Relaxed crystal structures

Be4MoO7 (F-43m), relaxed in r2SCAN:
{"group": "F-43m", "cell": {"a": 7.583}, "sites": [["Be", "16e", 0.3742, 0.3742, 0.3742], ["Mo", "4a", 0, 0, 0], ["O", "4c", 0.25, 0.25, 0.25], ["O", "24f", 0.2527, 0, 0]]}

Ba3Pb2Be4Ti4O17 (C2), relaxed in r2SCAN:
{"group": "I2", "cell": {"a": 4.027, "b": 4.027, "c": 43.808, "beta": 92.64}, "sites": [["O", "2a", 0, -0.005, 0], ["Ba", "2b", 0.5, 0.5112, 0], ["Ti", "4c", 0.0004, 0.0257, 0.0454], ["O", "4c", 0.5388, -0.0029, 0.0455], ["O", "4c", 0.0285, 0.4852, 0.0455], ["O", "4c", 0.052, -0.0047, 0.091], ["Ba", "4c", 0.5368, 0.5109, 0.0913], ["Ti", "4c", 0.0397, 0.0294, 0.136], ["O", "4c", 0.5872, -0.0105, 0.1364], ["O", "4c", 0.0813, 0.4835, 0.1365], ["O", "4c", 0.1214, -0.0272, 0.1809], ["Pb", "4c", 0.5209, 0.5678, 0.1832], ["Be", "4c", 0.0252, 0.0835, 0.213], ["O", "4c", 0.2211, 0.3615, 0.2296], ["O", "4c", 0.7548, 0.8941, 0.2294], ["Be", "4c", 0.5076, 0.1206, 0.2501]]}

Sr3Pb2Be4Ti4O17 (C2), relaxed in r2SCAN:
{"group": "I2", "cell": {"a": 3.938, "b": 3.953, "c": 43.596, "beta": 92.54}, "sites": [["O", "2a", 0, -0.005, 0], ["Sr", "2b", 0.5, 0.5196, 0], ["Ti", "4c", 0.0096, 0.0235, 0.0445], ["O", "4c", 0.5266, -0.0022, 0.0446], ["O", "4c", 0.0255, 0.4955, 0.0445], ["O", "4c", 0.05, -0.0049, 0.0892], ["Sr", "4c", 0.5315, 0.5199, 0.0895], ["Ti", "4c", 0.0422, 0.0286, 0.1333], ["O", "4c", 0.5747, -0.01, 0.1331], ["O", "4c", 0.0773, 0.4926, 0.133], ["O", "4c", 0.1122, -0.0207, 0.1793], ["Pb", "4c", 0.5241, 0.568, 0.1816], ["Be", "4c", 0.0249, 0.0831, 0.2121], ["O", "4c", 0.2244, 0.3629, 0.229], ["O", "4c", 0.7519, 0.8898, 0.2288], ["Be", "4c", 0.5068, 0.1204, 0.2501]]}

Ba7PbBe4Ti7O26 (Cm), relaxed in r2SCAN:
{"group": "Cm", "cell": {"a": 5.725, "b": 5.694, "c": 34.075, "beta": 93.45}, "sites": [["Ba", "2a", 0, 0, 0], ["Ba", "2a", 0.0434, 0, 0.117], ["Ba", "2a", 0.0869, 0, 0.2341], ["Ba", "2a", 0.1304, 0, 0.3512], ["Ba", "2a", 0.1744, 0, 0.4687], ["Ba", "2a", 0.9082, 0, 0.7656], ["Ba", "2a", 0.9564, 0, 0.883], ["Pb", "2a", 0.2797, 0, 0.5882], ["Be", "2a", 0.3867, 0, 0.7205], ["Be", "2a", 0.8071, 0, 0.6244], ["Be", "4b", 0.1156, 0.2467, 0.6724], ["Ti", "2a", 0.449, 0, 0.8251], ["Ti", "2a", 0.4933, 0, 0.9422], ["Ti", "2a", 0.5368, 0, 0.0593], ["Ti", "2a", 0.5803, 0, 0.1763], ["Ti", "2a", 0.6238, 0, 0.2933], ["Ti", "2a", 0.6676, 0, 0.4102], ["Ti", "2a", 0.7159, 0, 0.5262], ["O", "2a", 0.1458, 0, 0.698], ["O", "2a", 0.3995, 0, 0.7659], ["O", "2a", 0.4404, 0, 0.882], ["O", "2a", 0.4836, 0, 0.999], ["O", "2a", 0.527, 0, 0.116], ["O", "2a", 0.5705, 0, 0.2331], ["O", "2a", 0.6106, 0, 0.6979], ["O", "2a", 0.6139, 0, 0.3501], ["O", "2a", 0.657, 0, 0.4672], ["O", "2a", 0.6772, 0, 0.5833], ["O", "4b", 0.1644, 0.2554, 0.8237], ["O", "4b", 0.2083, 0.256, 0.9409], ["O", "4b", 0.2517, 0.256, 0.058], ["O", "4b", 0.2951, 0.256, 0.175], ["O", "4b", 0.3385, 0.256, 0.2921], ["O", "4b", 0.3618, 0.2666, 0.6452], ["O", "4b", 0.3816, 0.2561, 0.409], ["O", "4b", 0.4205, 0.2545, 0.5257]]}

Ba7PbBe4Ti7O26 (Cm), relaxed in LDA:
{"group": "Cm", "cell": {"a": 5.592, "b": 5.579, "c": 33.702, "beta": 93.43}, "sites": [["Ba", "2a", 0, 0, 0], ["Ba", "2a", 0.0429, 0, 0.1169], ["Ba", "2a", 0.0858, 0, 0.2337], ["Ba", "2a", 0.1289, 0, 0.3506], ["Ba", "2a", 0.1731, 0, 0.4679], ["Ba", "2a", 0.9103, 0, 0.7661], ["Ba", "2a", 0.9568, 0, 0.8832], ["Pb", "2a", 0.2743, 0, 0.5872], ["Be", "2a", 0.3909, 0, 0.7207], ["Be", "2a", 0.809, 0, 0.624], ["Be", "4b", 0.1199, 0.247, 0.6723], ["Ti", "2a", 0.4438, 0, 0.8252], ["Ti", "2a", 0.4883, 0, 0.9421], ["Ti", "2a", 0.5313, 0, 0.059], ["Ti", "2a", 0.5742, 0, 0.1759], ["Ti", "2a", 0.6173, 0, 0.2927], ["Ti", "2a", 0.6609, 0, 0.4095], ["Ti", "2a", 0.7116, 0, 0.5255], ["O", "2a", 0.1462, 0, 0.6984], ["O", "2a", 0.4057, 0, 0.7663], ["O", "2a", 0.4465, 0, 0.8823], ["O", "2a", 0.489, 0, 0.9991], ["O", "2a", 0.5318, 0, 0.116], ["O", "2a", 0.5747, 0, 0.2329], ["O", "2a", 0.6184, 0, 0.6981], ["O", "2a", 0.6174, 0, 0.3497], ["O", "2a", 0.6597, 0, 0.4666], ["O", "2a", 0.6799, 0, 0.5827], ["O", "4b", 0.1727, 0.2519, 0.824], ["O", "4b", 0.2157, 0.2524, 0.941], ["O", "4b", 0.2586, 0.2525, 0.0578], ["O", "4b", 0.3014, 0.2525, 0.1747], ["O", "4b", 0.3443, 0.2525, 0.2916], ["O", "4b", 0.3648, 0.2635, 0.6449], ["O", "4b", 0.3867, 0.2526, 0.4084], ["O", "4b", 0.4245, 0.251, 0.5249]]}

BaSr6PbBe4Ti7O26 (Cm), relaxed in r2SCAN:
{"group": "Cm", "cell": {"a": 5.58, "b": 5.562, "c": 33.726, "beta": 93.46}, "sites": [["Sr", "2a", 0.003, 0, 0], ["Sr", "2a", 0.0465, 0, 0.1156], ["Sr", "2a", 0.0901, 0, 0.2313], ["Sr", "2a", 0.1339, 0, 0.347], ["Sr", "2a", 0.1793, 0, 0.463], ["Ba", "2a", 0.9064, 0, 0.7658], ["Sr", "2a", 0.9583, 0, 0.8843], ["Pb", "2a", 0.2762, 0, 0.5835], ["Be", "2a", 0.3879, 0, 0.7199], ["Be", "2a", 0.8062, 0, 0.6208], ["Be", "4b", 0.1164, 0.2469, 0.6704], ["Ti", "2a", 0.4395, 0, 0.827], ["Ti", "2a", 0.4849, 0, 0.9425], ["Ti", "2a", 0.5285, 0, 0.058], ["Ti", "2a", 0.572, 0, 0.1736], ["Ti", "2a", 0.6157, 0, 0.2892], ["Ti", "2a", 0.66, 0, 0.4047], ["Ti", "2a", 0.7114, 0, 0.5194], ["O", "2a", 0.143, 0, 0.6971], ["O", "2a", 0.4037, 0, 0.766], ["O", "2a", 0.4411, 0, 0.8833], ["O", "2a", 0.4839, 0, 0.999], ["O", "2a", 0.5273, 0, 0.1146], ["O", "2a", 0.5708, 0, 0.2302], ["O", "2a", 0.6147, 0, 0.6968], ["O", "2a", 0.6141, 0, 0.3458], ["O", "2a", 0.6569, 0, 0.4614], ["O", "2a", 0.6846, 0, 0.5784], ["O", "4b", 0.1704, 0.2508, 0.8264], ["O", "4b", 0.2134, 0.2508, 0.9412], ["O", "4b", 0.2569, 0.2508, 0.0568], ["O", "4b", 0.3004, 0.2508, 0.1724], ["O", "4b", 0.3438, 0.2508, 0.288], ["O", "4b", 0.3608, 0.2633, 0.6422], ["O", "4b", 0.3869, 0.2508, 0.4035], ["O", "4b", 0.4255, 0.2497, 0.518]]}

Sr7Pb2Be6Ti8O31 (P2), relaxed in r2SCAN:
{"group": "P2", "cell": {"a": 3.917, "b": 3.926, "c": 39.326, "beta": 88.49}, "sites": [["O", "1a", 0, -0.002, 0], ["Sr", "1c", 0.5, 0.5154, 0], ["Ti", "2e", -0.0191, 0.0189, 0.0496], ["O", "2e", 0.4892, -0.0012, 0.0496], ["O", "2e", -0.011, 0.4982, 0.0496], ["O", "2e", -0.0231, -0.0019, 0.0992], ["Sr", "2e", 0.4677, 0.5152, 0.0992], ["Ti", "2e", -0.0499, 0.0186, 0.1487], ["O", "2e", 0.4645, -0.001, 0.1488], ["O", "2e", -0.036, 0.4984, 0.1487], ["O", "2e", -0.048, -0.0018, 0.1984], ["Sr", "2e", 0.439, 0.5151, 0.1984], ["Ti", "2e", -0.0783, 0.0191, 0.2478], ["O", "2e", 0.4391, -0.0014, 0.2479], ["O", "2e", -0.0615, 0.4981, 0.2479], ["O", "2e", -0.073, -0.0024, 0.2975], ["Sr", "2e", 0.41, 0.5168, 0.2979], ["Ti", "2e", -0.1124, 0.0262, 0.3465], ["O", "2e", 0.4173, -0.0099, 0.3464], ["O", "2e", -0.0787, 0.4943, 0.3463], ["O", "2e", -0.0819, -0.0199, 0.3978], ["Pb", "2e", 0.3332, 0.5666, 0.4004], ["Be", "2e", -0.1916, 0.081, 0.4344], ["O", "2e", -0.0002, 0.3622, 0.453], ["O", "2e", 0.5215, 0.8854, 0.453], ["Be", "2e", 0.2603, 0.1229, 0.4766], ["Be", "2e", 0.7554, 0.6178, 0.4765], ["O", "1d", 0.5, 0.3755, 0.5], ["O", "1b", 0, 0.8685, 0.5]]}

Sr7Pb2Be6Ti8O31 (C2), relaxed in r2SCAN:
{"group": "A2", "cell": {"a": 3.917, "b": 3.926, "c": 78.644, "beta": 91.35}, "sites": [["O", "2a", 0, -0.002, 0], ["Sr", "2b", 0.5, 0.5151, 0], ["Ti", "4c", 0.0055, 0.0186, 0.0248], ["O", "4c", 0.5141, -0.0012, 0.0248], ["O", "4c", 0.0139, 0.4982, 0.0248], ["O", "4c", 0.0266, -0.0019, 0.0496], ["Sr", "4c", 0.5171, 0.5149, 0.0496], ["Ti", "4c", 0.0243, 0.0183, 0.0744], ["O", "4c", 0.5391, -0.001, 0.0744], ["O", "4c", 0.0385, 0.4983, 0.0744], ["O", "4c", 0.0514, -0.0019, 0.0992], ["Sr", "4c", 0.5382, 0.5148, 0.0992], ["Ti", "4c", 0.0457, 0.0189, 0.1239], ["O", "4c", 0.5633, -0.0015, 0.1239], ["O", "4c", 0.0627, 0.498, 0.1239], ["O", "4c", 0.0761, -0.0026, 0.1488], ["Sr", "4c", 0.559, 0.5165, 0.149], ["Ti", "4c", 0.0609, 0.0259, 0.1733], ["O", "4c", 0.5908, -0.0102, 0.1732], ["O", "4c", 0.0949, 0.4941, 0.1732], ["O", "4c", 0.1175, -0.02, 0.1989], ["Pb", "4c", 0.5333, 0.5659, 0.2002], ["Be", "4c", 0.026, 0.0803, 0.2172], ["O", "4c", 0.2253, 0.3628, 0.2265], ["O", "4c", 0.7484, 0.8845, 0.2265], ["Be", "4c", 0.4993, 0.1237, 0.2383], ["Be", "4c", 0.9921, 0.6166, 0.2383], ["O", "4c", 0.7465, 0.372, 0.2501]]}

BaSr6PbBe4Ti7O26 (P1), relaxed in r2SCAN:
{"group": "P1", "cell": {"a": 3.942, "b": 3.931, "c": 33.743, "alpha": 92.29, "beta": 92.61, "gamma": 89.88}, "sites": [["Sr", "1a", 0.545, 0.472, 0.002], ["Sr", "1a", 0.5925, 0.5205, 0.1176], ["Sr", "1a", 0.6379, 0.568, 0.233], ["Ba", "1a", 0.6789, 0.6069, 0.3506], ["Sr", "1a", 0.7309, 0.6524, 0.4687], ["Sr", "1a", 0.7784, 0.6944, 0.5844], ["Sr", "1a", 0.8266, 0.7377, 0.7005], ["Pb", "1a", 0.9255, 0.8321, 0.8209], ["Ti", "1a", 0.0728, -0.0074, 0.0599], ["Ti", "1a", 0.1195, 0.0486, 0.1755], ["Ti", "1a", 0.1649, 0.093, 0.2911], ["Ti", "1a", 0.2119, 0.1353, 0.4114], ["Ti", "1a", 0.2589, 0.1771, 0.5268], ["Ti", "1a", 0.306, 0.2191, 0.6422], ["Ti", "1a", 0.3601, 0.2687, 0.7569], ["Be", "1a", 0.4563, 0.3614, 0.8584], ["Be", "1a", 0.5188, 0.917, 0.9079], ["Be", "1a", 0.0146, 0.4255, 0.9078], ["Be", "1a", 0.028, 0.9525, 0.9561], ["O", "1a", 0.0256, -0.0125, 0.0011], ["O", "1a", 0.072, 0.0208, 0.1165], ["O", "1a", 0.1186, 0.0571, 0.2321], ["O", "1a", 0.171, 0.1009, 0.3494], ["O", "1a", 0.2125, 0.1378, 0.4677], ["O", "1a", 0.2582, 0.1778, 0.5833], ["O", "1a", 0.3039, 0.2175, 0.6989], ["O", "1a", 0.5491, 0.0025, 0.0587], ["O", "1a", 0.0506, 0.5039, 0.0587], ["O", "1a", 0.5953, 0.0378, 0.1743], ["O", "1a", 0.0968, 0.5374, 0.1742], ["O", "1a", 0.6413, 0.0779, 0.289], ["O", "1a", 0.1439, 0.5761, 0.2891], ["O", "1a", 0.6897, 0.1198, 0.4109], ["O", "1a", 0.1919, 0.618, 0.4108], ["O", "1a", 0.7353, 0.1593, 0.5256], ["O", "1a", 0.2367, 0.658, 0.5255], ["O", "1a", 0.7812, 0.1996, 0.641], ["O", "1a", 0.2826, 0.6982, 0.641], ["O", "1a", 0.8237, 0.2342, 0.7555], ["O", "1a", 0.3229, 0.735, 0.7556], ["O", "1a", 0.3344, 0.2419, 0.8159], ["O", "1a", 0.2733, 0.6531, 0.8796], ["O", "1a", 0.7487, 0.1781, 0.8797], ["O", "1a", 0.7906, 0.6922, 0.9347], ["O", "1a", 0.2706, 0.172, 0.9342]]}
